Relaxed structures from a DFT study of GaCl3 adsorbed on hydroxylated anatase TiO2(001), with 4.7 terminal OH per nm²

They can include metastable forms and reference structures, such as a clean host or a free molecule. Learned potentials proposed many of the starting structures, and made any amorphous part.

A slab (Cl3GaH12O78Ti36), relaxed in r2SCAN+rVV10 with the first 63 atoms held:
130
Lattice="11.3252 0 0 0 11.3252 0 0 0 33" pbc="T T F"
H 8.209 0.358 5
H 1.219 0.565 5.51
H 5.074 3.08 5.616
O 7.602 0.597 5.709
H 11.316 2.146 5.725
O 0.296 0.587 5.818
O 3.492 0.589 5.821
H 3.692 1.567 5.768
H 7.426 2.144 5.76
O 11.254 3.138 5.788
O 4.137 3.077 5.883
O 7.269 3.125 5.881
O 0.017 5.879 6.621
O 3.733 5.895 6.627
O 7.56 5.909 6.598
O 11.28 9.149 6.622
O 3.805 9.166 6.598
O 7.571 9.197 6.658
Ti 11.31 4.165 7.205
Ti 3.755 10.856 7.22
Ti 7.536 10.867 7.233
Ti 3.772 4.221 7.28
Ti 7.527 4.213 7.252
Ti 11.322 10.812 7.269
Ti -0.001 7.499 7.414
Ti 3.772 7.538 7.405
Ti 7.549 7.511 7.417
O 9.453 11.131 7.65
O 5.666 11.151 7.643
O 1.909 3.917 7.657
O 9.411 4.004 7.693
O 5.644 4.198 7.778
O 5.663 7.532 7.775
O 9.434 7.519 7.785
O 1.884 7.566 7.78
O 1.871 10.9 7.752
O 3.765 3.738 9.233
O 7.541 3.722 9.218
O 11.323 3.737 9.187
O 7.551 11.246 9.197
O 11.315 11.25 9.237
O 3.781 11.277 9.204
O 3.774 7.502 9.328
O 7.546 7.479 9.333
O 11.324 7.494 9.337
Ti 1.874 3.714 9.639
Ti 9.431 3.734 9.633
Ti 5.655 11.305 9.639
Ti 9.438 11.298 9.65
Ti 5.659 3.75 9.663
Ti 1.887 7.501 9.727
Ti 5.658 7.518 9.728
Ti 9.437 7.51 9.728
Ti 1.89 11.271 9.658
O 1.877 1.839 10.058
O 5.665 1.846 10.059
O 9.434 1.844 10.06
O 1.883 5.615 10.093
O 5.657 5.631 10.125
O 9.435 5.617 10.103
O 1.894 9.389 10.119
O 5.66 9.404 10.093
O 9.427 9.398 10.096
O 1.871 11.284 11.649
O 5.673 11.294 11.628
O 9.432 11.293 11.637
O 1.883 3.714 11.671
O 5.655 3.723 11.692
O 9.432 3.721 11.679
O 1.887 7.503 11.686
O 5.655 7.524 11.685
O 9.433 7.512 11.681
Ti 1.874 9.404 12.038
Ti 5.668 9.418 12.028
Ti 9.433 9.414 12.031
Ti 1.862 1.848 12.094
Ti 5.679 1.853 12.095
Ti 9.434 1.865 12.099
Ti 1.873 5.596 12.111
Ti 5.668 5.608 12.119
Ti 9.433 5.603 12.121
O 3.772 9.401 12.431
O 7.547 9.377 12.432
O 11.319 9.368 12.434
O 3.771 1.785 12.516
O 7.552 1.81 12.534
O 11.314 1.809 12.533
O 3.77 5.602 12.543
O 11.324 5.587 12.547
O 7.542 5.593 12.551
O 1.895 5.914 14.042
O 5.645 5.934 14.049
O 9.433 5.939 14.035
O 1.887 9.45 13.992
O 5.655 9.465 13.983
O 9.433 9.467 13.984
O 1.886 1.687 14.055
O 5.655 1.68 14.055
O 9.434 1.718 14.086
Ti 3.772 9.431 14.33
Ti 7.548 9.41 14.353
Ti 11.318 9.405 14.355
Ti 3.77 1.433 14.456
Ti 7.555 1.436 14.536
Ti 11.312 1.435 14.537
Ti 3.769 6.109 14.483
Ti 7.549 6.082 14.529
Ti 11.317 6.075 14.527
O 0.001 7.797 15.143
O 3.772 7.779 15.106
O 7.54 7.805 15.144
O 0.007 11.094 15.111
O 3.767 11.112 15.086
O 7.539 11.097 15.114
H 3.767 3.531 15.941
O 3.769 4.969 15.926
O 7.54 5.016 15.905
O 11.321 5.01 15.903
O 3.772 2.498 16.008
O 0.057 2.449 16.056
O 7.486 2.454 16.054
H 0 4.024 16.063
H 7.538 4.03 16.064
H 0.533 2.069 16.82
H 7.02 2.065 16.82
H 3.816 5.195 16.869
Ga 3.79 1.973 17.848
Cl 5.592 0.797 18.064
Cl 1.958 0.853 18.109
Cl 3.842 3.866 18.886

A slab (Cl3GaH12O78Ti36), relaxed in r2SCAN+rVV10 with the first 63 atoms held:
130
Lattice="11.3252 0 0 0 11.3252 0 0 0 33" pbc="T T F"
H 8.209 0.358 5
H 1.219 0.565 5.51
H 5.074 3.08 5.616
O 7.602 0.597 5.709
H 11.316 2.146 5.725
O 0.296 0.587 5.818
O 3.492 0.589 5.821
H 3.692 1.567 5.768
H 7.426 2.144 5.76
O 11.254 3.138 5.788
O 4.137 3.077 5.883
O 7.269 3.125 5.881
O 0.017 5.879 6.621
O 3.733 5.895 6.627
O 7.56 5.909 6.598
O 11.28 9.149 6.622
O 3.805 9.166 6.598
O 7.571 9.197 6.658
Ti 11.31 4.165 7.205
Ti 3.755 10.856 7.22
Ti 7.536 10.867 7.233
Ti 3.772 4.221 7.28
Ti 7.527 4.213 7.252
Ti 11.322 10.812 7.269
Ti -0.001 7.499 7.414
Ti 3.772 7.538 7.405
Ti 7.549 7.511 7.417
O 9.453 11.131 7.65
O 5.666 11.151 7.643
O 1.909 3.917 7.657
O 9.411 4.004 7.693
O 5.644 4.198 7.778
O 5.663 7.532 7.775
O 9.434 7.519 7.785
O 1.884 7.566 7.78
O 1.871 10.9 7.752
O 3.765 3.738 9.233
O 7.541 3.722 9.218
O 11.323 3.737 9.187
O 7.551 11.246 9.197
O 11.315 11.25 9.237
O 3.781 11.277 9.204
O 3.774 7.502 9.328
O 7.546 7.479 9.333
O 11.324 7.494 9.337
Ti 1.874 3.714 9.639
Ti 9.431 3.734 9.633
Ti 5.655 11.305 9.639
Ti 9.438 11.298 9.65
Ti 5.659 3.75 9.663
Ti 1.887 7.501 9.727
Ti 5.658 7.518 9.728
Ti 9.437 7.51 9.728
Ti 1.89 11.271 9.658
O 1.877 1.839 10.058
O 5.665 1.846 10.059
O 9.434 1.844 10.06
O 1.883 5.615 10.093
O 5.657 5.631 10.125
O 9.435 5.617 10.103
O 1.894 9.389 10.119
O 5.66 9.404 10.093
O 9.427 9.398 10.096
O 1.881 11.283 11.643
O 5.656 11.299 11.624
O 9.441 11.291 11.633
O 1.874 3.719 11.672
O 5.668 3.727 11.691
O 9.426 3.726 11.68
O 1.895 7.5 11.691
O 5.646 7.528 11.692
O 9.439 7.513 11.684
Ti 1.889 9.402 12.041
Ti 5.651 9.42 12.028
Ti 9.445 9.412 12.027
Ti 1.879 1.841 12.1
Ti 5.647 1.848 12.103
Ti 9.442 1.857 12.094
Ti 1.886 5.589 12.117
Ti 5.641 5.6 12.112
Ti 9.448 5.597 12.111
O 0 9.386 12.432
O 3.774 9.436 12.437
O 7.549 9.425 12.423
O 3.767 1.84 12.536
O 7.552 1.818 12.535
O 11.313 1.822 12.52
O 3.771 5.616 12.542
O 7.541 5.652 12.527
O 11.323 5.612 12.554
O 1.861 1.574 14.034
O 5.666 1.613 14.046
O 1.888 9.402 13.994
O 9.433 9.417 13.982
O 5.667 9.463 13.981
O 9.443 1.653 14.064
O 1.9 5.824 14.074
O 5.661 5.827 14.069
O 9.413 5.848 14.053
Ti 7.55 9.433 14.324
Ti 0.001 9.365 14.353
Ti 3.775 9.433 14.358
Ti 3.76 1.427 14.527
Ti 7.541 1.426 14.494
Ti 11.315 1.377 14.509
Ti 11.317 6.03 14.544
Ti 3.763 6.074 14.534
Ti 7.542 6.093 14.461
O 0 7.749 15.131
O 3.809 7.755 15.103
O 7.516 7.758 15.055
O 11.322 11.042 15.12
O 7.576 11.091 15.114
O 3.763 11.05 15.159
O 3.708 2.493 15.909
O 7.524 2.577 15.927
O 11.279 4.974 15.928
O 0.035 2.41 16.033
H 3.741 3.486 16.036
H 7.508 4.041 15.954
O 3.826 5.045 16.036
O 7.538 5.066 16.026
H 11.284 3.985 16.053
H 0.586 2.131 16.774
H 7.814 2.4 16.839
H 4.355 5.36 16.802
Ga 7.672 5.586 17.878
Cl 9.109 7.155 17.996
Cl 5.636 6.207 18.34
Cl 8.225 3.697 18.789

A slab (Cl3GaH12O78Ti36), relaxed in r2SCAN+rVV10 with the first 63 atoms held:
130
Lattice="11.3252 0 0 0 11.3252 0 0 0 33" pbc="T T F"
H 8.209 0.358 5
H 1.219 0.565 5.51
H 5.074 3.08 5.616
O 7.602 0.597 5.709
H 11.316 2.146 5.725
O 0.296 0.587 5.818
O 3.492 0.589 5.821
H 3.692 1.567 5.768
H 7.426 2.144 5.76
O 11.254 3.138 5.788
O 4.137 3.077 5.883
O 7.269 3.125 5.881
O 0.017 5.879 6.621
O 3.733 5.895 6.627
O 7.56 5.909 6.598
O 11.28 9.149 6.622
O 3.805 9.166 6.598
O 7.571 9.197 6.658
Ti 11.31 4.165 7.205
Ti 3.755 10.856 7.22
Ti 7.536 10.867 7.233
Ti 3.772 4.221 7.28
Ti 7.527 4.213 7.252
Ti 11.322 10.812 7.269
Ti -0.001 7.499 7.414
Ti 3.772 7.538 7.405
Ti 7.549 7.511 7.417
O 9.453 11.131 7.65
O 5.666 11.151 7.643
O 1.909 3.917 7.657
O 9.411 4.004 7.693
O 5.644 4.198 7.778
O 5.663 7.532 7.775
O 9.434 7.519 7.785
O 1.884 7.566 7.78
O 1.871 10.9 7.752
O 3.765 3.738 9.233
O 7.541 3.722 9.218
O 11.323 3.737 9.187
O 7.551 11.246 9.197
O 11.315 11.25 9.237
O 3.781 11.277 9.204
O 3.774 7.502 9.328
O 7.546 7.479 9.333
O 11.324 7.494 9.337
Ti 1.874 3.714 9.639
Ti 9.431 3.734 9.633
Ti 5.655 11.305 9.639
Ti 9.438 11.298 9.65
Ti 5.659 3.75 9.663
Ti 1.887 7.501 9.727
Ti 5.658 7.518 9.728
Ti 9.437 7.51 9.728
Ti 1.89 11.271 9.658
O 1.877 1.839 10.058
O 5.665 1.846 10.059
O 9.434 1.844 10.06
O 1.883 5.615 10.093
O 5.657 5.631 10.125
O 9.435 5.617 10.103
O 1.894 9.389 10.119
O 5.66 9.404 10.093
O 9.427 9.398 10.096
O 1.887 11.286 11.636
O 5.661 11.292 11.612
O 9.432 11.287 11.641
O 1.826 3.713 11.657
O 5.718 3.721 11.676
O 9.429 3.73 11.678
O 1.93 7.512 11.705
O 5.614 7.528 11.711
O 9.43 7.52 11.68
Ti 5.637 9.415 12.044
Ti 9.432 9.412 12.038
Ti 1.86 1.84 12.08
Ti 5.691 1.839 12.077
Ti 9.435 1.871 12.085
Ti 1.868 5.577 12.098
Ti 5.673 5.581 12.11
Ti 9.432 5.611 12.119
Ti 1.908 9.404 12.052
O 0.012 9.386 12.445
O 7.53 9.392 12.444
O 7.566 1.814 12.513
O 11.306 1.813 12.515
O 3.775 1.908 12.484
O 3.774 5.54 12.482
O 11.315 5.645 12.52
O 7.541 5.656 12.544
O 3.773 9.497 12.499
O 5.677 1.526 13.997
O 1.874 1.572 14.011
O 1.888 5.716 14.035
O 9.433 9.385 13.989
O 1.907 9.531 14.034
O 5.636 9.541 14.027
O 9.434 1.72 14.077
O 5.639 5.648 14.089
O 9.439 5.869 14.052
Ti 3.779 1.559 14.419
Ti 3.779 5.938 14.432
Ti 0.001 9.395 14.35
Ti 3.771 9.436 14.439
Ti 7.538 9.387 14.353
Ti 7.564 1.395 14.506
Ti 11.307 1.408 14.504
Ti 0 6.04 14.523
Ti 7.548 6.023 14.545
O 3.773 7.66 14.72
O 0.072 7.758 15.102
O 7.467 7.751 15.101
O 7.6 11.062 15.122
O 11.278 11.074 15.114
O 3.767 11.22 15.287
O 3.821 2.704 15.715
O 7.414 2.449 15.99
O 0.102 2.462 15.994
H 3.748 3.687 15.999
O 0.032 5.038 15.964
O 7.608 5.014 15.967
H 0.019 4.046 16.066
H 7.558 4.026 16.08
O 3.606 5.135 16.119
H 2.807 5.325 16.628
H 0.653 2.092 16.708
H 6.835 2.1 16.692
Cl 3.74 9.044 17.196
Ga 3.765 11.24 17.188
Cl 5.588 0.707 18.005
Cl 1.962 0.759 18.005
